Relaxed surfaces of NbC8 (P6/mmm)

Miller indices refer to the conventional cell with roughly a = 5.0 Å, c = 3.8 Å. A slab's termination, or an adsorbate's site, needn't be the most stable one. Unless it was free, the lattice is the bulk crystal's, which may come from another functional.

A (10-12) slab (48 C and 6 Nb atoms, net moment 4.5 μB), relaxed in r2SCAN:
54
Lattice="4.9976 0 0 0 9.4955 0 0 0 24.8745" pbc="T T F"
C 2.561 7.926 8.192
C 3.795 7.183 8.345
C 0.044 7.967 8.303
C 1.29 7.259 8.367
C 1.283 5.858 8.803
C 3.798 5.841 8.878
C 0.044 5.197 9.126
C 2.529 5.174 9.086
Nb 3.806 9.265 9.307
C 0.04 3.873 9.651
C 2.529 3.878 9.678
C 1.287 3.216 9.954
C 3.773 3.232 9.954
Nb 2.503 7.22 10.353
C 1.285 1.917 10.569
C 3.772 1.918 10.569
C 0.037 1.265 10.886
C 2.522 1.263 10.868
C 0.018 9.415 11.41
C 2.51 9.47 11.526
C 1.261 8.778 11.789
C 3.77 8.788 11.784
Nb 0.056 3.367 11.992
C 1.245 7.46 12.403
C 3.764 7.465 12.404
C 0.003 6.801 12.667
C 2.501 6.801 12.729
C 0.006 5.476 13.186
C 2.505 5.476 13.247
C 1.263 4.816 13.511
C 3.742 4.811 13.511
Nb 2.452 8.909 13.922
C 1.247 3.499 14.125
C 3.735 3.488 14.13
C 4.995 2.806 14.389
C 2.49 2.862 14.504
C 2.47 1.516 15.028
C 4.983 1.518 15.046
C 1.223 0.864 15.345
C 3.733 0.863 15.345
Nb 0.005 5.056 15.561
C 3.732 9.044 15.96
C 1.221 9.06 15.96
C 4.976 8.399 16.237
C 2.468 8.403 16.263
Nb 3.7 3.012 16.607
C 2.464 7.079 16.788
C 4.976 7.102 16.829
C 3.707 6.435 17.037
C 1.224 6.418 17.111
C 1.218 5.017 17.548
C 2.464 4.309 17.611
C 3.71 5.094 17.569
C 4.945 4.35 17.723
